Relaxed structures: CaIr2Sn7

In CaIr2Sn7, every Ir atom was replaced by Co, Rh or Au. Each began in the structure of CaIr2Sn7, and the atoms and the lattice relaxed within its symmetry.

CaIr2Sn7 (I4/mmm), relaxed in BLYP (VASP):
{"group": "I4/mmm", "cell": {"a": 4.735, "c": 23.105}, "sites": [["Ca", "2a", 0, 0, 0], ["Ir", "4e", 0, 0, 0.1798], ["Sn", "2b", 0, 0, 0.5], ["Sn", "4d", 0, 0.5, 0.25], ["Sn", "8g", 0, 0.5, 0.1108]]}

CaIr2Sn7 (I4/mmm), relaxed in r2SCAN+rVV10 (our DFT code):
{"group": "I4/mmm", "cell": {"a": 4.57, "c": 22.123}, "sites": [["Ca", "2a", 0, 0, 0], ["Ir", "4e", 0, 0, 0.1793], ["Sn", "2b", 0, 0, 0.5], ["Sn", "4d", 0, 0.5, 0.25], ["Sn", "8g", 0, 0.5, 0.11]]}

CaIr2Sn7 (I4/mmm), relaxed in HSE12 (our DFT code):
{"group": "I4/mmm", "cell": {"a": 4.571, "c": 22.106}, "sites": [["Ca", "2a", 0, 0, 0], ["Ir", "4e", 0, 0, 0.1796], ["Sn", "2b", 0, 0, 0.5], ["Sn", "4d", 0, 0.5, 0.25], ["Sn", "8g", 0, 0.5, 0.1108]]}

CaIr2Sn7 (I4/mmm), relaxed in HSE06 (our DFT code):
{"group": "I4/mmm", "cell": {"a": 4.58, "c": 22.157}, "sites": [["Ca", "2a", 0, 0, 0], ["Ir", "4e", 0, 0, 0.1795], ["Sn", "2b", 0, 0, 0.5], ["Sn", "4d", 0, 0.5, 0.25], ["Sn", "8g", 0, 0.5, 0.1107]]}

CaCo2Sn7 (I4/mmm), relaxed in PBEsol (our DFT code):
{"group": "I4/mmm", "cell": {"a": 4.436, "c": 21.892}, "sites": [["Ca", "2a", 0, 0, 0], ["Co", "4e", 0, 0, 0.1791], ["Sn", "2b", 0, 0, 0.5], ["Sn", "4d", 0, 0.5, 0.25], ["Sn", "8g", 0, 0.5, 0.1135]]}

CaCo2Sn7 (I4/mmm), relaxed in r2SCAN+rVV10 (our DFT code):
{"group": "I4/mmm", "cell": {"a": 4.438, "c": 22.017}, "sites": [["Ca", "2a", 0, 0, 0], ["Co", "4e", 0, 0, 0.18], ["Sn", "2b", 0, 0, 0.5], ["Sn", "4d", 0, 0.5, 0.25], ["Sn", "8g", 0, 0.5, 0.1142]]}

CaCo2Sn7 (I4/mmm), relaxed in HSE06 (our DFT code):
{"group": "I4/mmm", "cell": {"a": 4.444, "c": 22.03}, "sites": [["Ca", "2a", 0, 0, 0], ["Co", "4e", 0, 0, 0.1804], ["Sn", "2b", 0, 0, 0.5], ["Sn", "4d", 0, 0.5, 0.25], ["Sn", "8g", 0, 0.5, 0.1147]]}

CaRh2Sn7 (I4/mmm), relaxed in PBEsol (our DFT code):
{"group": "I4/mmm", "cell": {"a": 4.569, "c": 21.865}, "sites": [["Ca", "2a", 0, 0, 0], ["Rh", "4e", 0, 0, 0.1771], ["Sn", "2b", 0, 0, 0.5], ["Sn", "4d", 0, 0.5, 0.25], ["Sn", "8g", 0, 0.5, 0.1095]]}

CaRh2Sn7 (I4/mmm), relaxed in r2SCAN+rVV10 (our DFT code):
{"group": "I4/mmm", "cell": {"a": 4.57, "c": 22.005}, "sites": [["Ca", "2a", 0, 0, 0], ["Rh", "4e", 0, 0, 0.1781], ["Sn", "2b", 0, 0, 0.5], ["Sn", "4d", 0, 0.5, 0.25], ["Sn", "8g", 0, 0.5, 0.1103]]}

CaRh2Sn7 (I4/mmm), relaxed in HSE06 (our DFT code):
{"group": "I4/mmm", "cell": {"a": 4.578, "c": 22.07}, "sites": [["Ca", "2a", 0, 0, 0], ["Rh", "4e", 0, 0, 0.1788], ["Sn", "2b", 0, 0, 0.5], ["Sn", "4d", 0, 0.5, 0.25], ["Sn", "8g", 0, 0.5, 0.1111]]}

CaAu2Sn7 (I4/mmm), relaxed in PBEsol (our DFT code):
{"group": "I4/mmm", "cell": {"a": 4.72, "c": 22.964}, "sites": [["Au", "4e", 0, 0, 0.1777], ["Ca", "2a", 0, 0, 0], ["Sn", "2b", 0, 0, 0.5], ["Sn", "4d", 0, 0.5, 0.25], ["Sn", "8g", 0, 0.5, 0.1036]]}

CaAu2Sn7 (I4/mmm), relaxed in BLYP (VASP):
{"group": "I4/mmm", "cell": {"a": 4.918, "c": 24.261}, "sites": [["Au", "4e", 0, 0, 0.1787], ["Ca", "2a", 0, 0, 0], ["Sn", "2b", 0, 0, 0.5], ["Sn", "4d", 0, 0.5, 0.25], ["Sn", "8g", 0, 0.5, 0.1034]]}

CaAu2Sn7 (I4/mmm), relaxed in r2SCAN+rVV10 (our DFT code):
{"group": "I4/mmm", "cell": {"a": 4.678, "c": 23.584}, "sites": [["Au", "4e", 0, 0, 0.1786], ["Ca", "2a", 0, 0, 0], ["Sn", "2b", 0, 0, 0.5], ["Sn", "4d", 0, 0.5, 0.25], ["Sn", "8g", 0, 0.5, 0.1044]]}

CaAu2Sn7 (I4/mmm), relaxed in HSE12 (our DFT code):
{"group": "I4/mmm", "cell": {"a": 4.715, "c": 23.559}, "sites": [["Au", "4e", 0, 0, 0.1783], ["Ca", "2a", 0, 0, 0], ["Sn", "2b", 0, 0, 0.5], ["Sn", "4d", 0, 0.5, 0.25], ["Sn", "8g", 0, 0.5, 0.1047]]}

CaAu2Sn7 (I4/mmm), relaxed in HSE06 (our DFT code):
{"group": "I4/mmm", "cell": {"a": 4.729, "c": 23.51}, "sites": [["Au", "4e", 0, 0, 0.1783], ["Ca", "2a", 0, 0, 0], ["Sn", "2b", 0, 0, 0.5], ["Sn", "4d", 0, 0.5, 0.25], ["Sn", "8g", 0, 0.5, 0.1045]]}
